Relaxed crystal structures

ThN (Fm-3m), relaxed in PBEsol:
{"group": "Fm-3m", "cell": {"a": 5.124}, "sites": [["Th", "4a", 0, 0, 0], ["N", "4b", 0.5, 0.5, 0.5]]}

PaN (Fm-3m), relaxed in r2SCAN:
{"group": "Fm-3m", "cell": {"a": 4.945}, "sites": [["Pa", "4a", 0, 0, 0], ["N", "4b", 0.5, 0.5, 0.5]]}

TbTe (Fm-3m), relaxed in PBEsol:
{"group": "Fm-3m", "cell": {"a": 6.087}, "sites": [["Tb", "4a", 0, 0, 0], ["Te", "4b", 0.5, 0.5, 0.5]]}

ErAs (Fm-3m), relaxed in r2SCAN:
{"group": "Fm-3m", "cell": {"a": 5.746}, "sites": [["Er", "4a", 0, 0, 0], ["As", "4b", 0.5, 0.5, 0.5]]}
